Relaxed structures: RaAlSiH

In RaAlSiH, a fraction x of the Ra atoms was replaced by Ba. Every composition used one cell of 12 atoms with 3 of these sites, and the atoms and the lattice relaxed.

RaAlSiH (P3m1), relaxed in HSE06 (VASP):
{"group": "P3m1", "cell": {"a": 4.352, "c": 5.427}, "sites": [["Al", "1b", "1/3", "2/3", 0.5264], ["H", "1b", "1/3", "2/3", 0.8435], ["Ra", "1a", 0, 0, 0.9905], ["Si", "1c", "2/3", "1/3", 0.4482]]}

RaAlSiH (P3m1), relaxed in PBEsol (VASP):
{"group": "P3m1", "cell": {"a": 4.34, "c": 5.314}, "sites": [["Al", "1b", "1/3", "2/3", 0.478], ["H", "1b", "1/3", "2/3", 0.1515], ["Ra", "1a", 0, 0, 0.0113], ["Si", "1c", "2/3", "1/3", 0.5508]]}

RaAlSiH (P3m1), relaxed in r2SCAN (VASP):
{"group": "P3m1", "cell": {"a": 4.361, "c": 5.471}, "sites": [["Al", "1b", "1/3", "2/3", 0.5264], ["H", "1b", "1/3", "2/3", 0.8405], ["Ra", "1a", 0, 0, 0.9915], ["Si", "1c", "2/3", "1/3", 0.4502]]}

BaRa2Al3Si3H3 (R3), relaxed in PBEsol (VASP):
{"group": "R3", "cell": {"a": 7.491, "c": 15.721}, "sites": [["Al", "9b", 0.0022, 0.3353, 0.5071], ["Ba", "3a", 0, 0, 0.9952], ["H", "9b", 0.0075, 0.34, 0.6177], ["Ra", "3a", 0, 0, 0.329], ["Ra", "3a", 0, 0, 0.6627], ["Si", "9b", 0.0011, 0.669, 0.1491]]}

Ba2RaAl3Si3H3 (R3), relaxed in PBEsol (VASP):
{"group": "R3", "cell": {"a": 7.47, "c": 15.482}, "sites": [["Al", "9b", 0.0002, 0.3356, 0.5068], ["Ba", "3a", 0, 0, 0.328], ["Ba", "3a", 0, 0, 0.995], ["H", "9b", 0.0008, 0.3406, 0.6193], ["Ra", "3a", 0, 0, 0.662], ["Si", "9b", 0.0022, 0.6678, 0.1484]]}

Ba2RaAl3Si3H3 (R3), relaxed in r2SCAN (VASP):
{"group": "R3", "cell": {"a": 7.499, "c": 15.998}, "sites": [["Al", "9b", 0.0001, 0.3354, 0.5084], ["Ba", "3a", 0, 0, 0.329], ["Ba", "3a", 0, 0, 0.9959], ["H", "9b", 0.0009, 0.3403, 0.6162], ["Ra", "3a", 0, 0, 0.6631], ["Si", "9b", 0.002, 0.6678, 0.1489]]}

BaAlSiH (P3m1), relaxed in HSE06 (VASP):
{"group": "P3m1", "cell": {"a": 4.306, "c": 5.215}, "sites": [["Al", "1b", "1/3", "2/3", 0.4756], ["Ba", "1a", 0, 0, 0.0152], ["H", "1b", "1/3", "2/3", 0.1438], ["Si", "1c", "2/3", "1/3", 0.5569]]}

BaAlSiH (P3m1), relaxed in r2SCAN (VASP):
{"group": "P3m1", "cell": {"a": 4.314, "c": 5.256}, "sites": [["Al", "1b", "1/3", "2/3", 0.5245], ["Ba", "1a", 0, 0, 0.9864], ["H", "1b", "1/3", "2/3", 0.8528], ["Si", "1c", "2/3", "1/3", 0.4448]]}
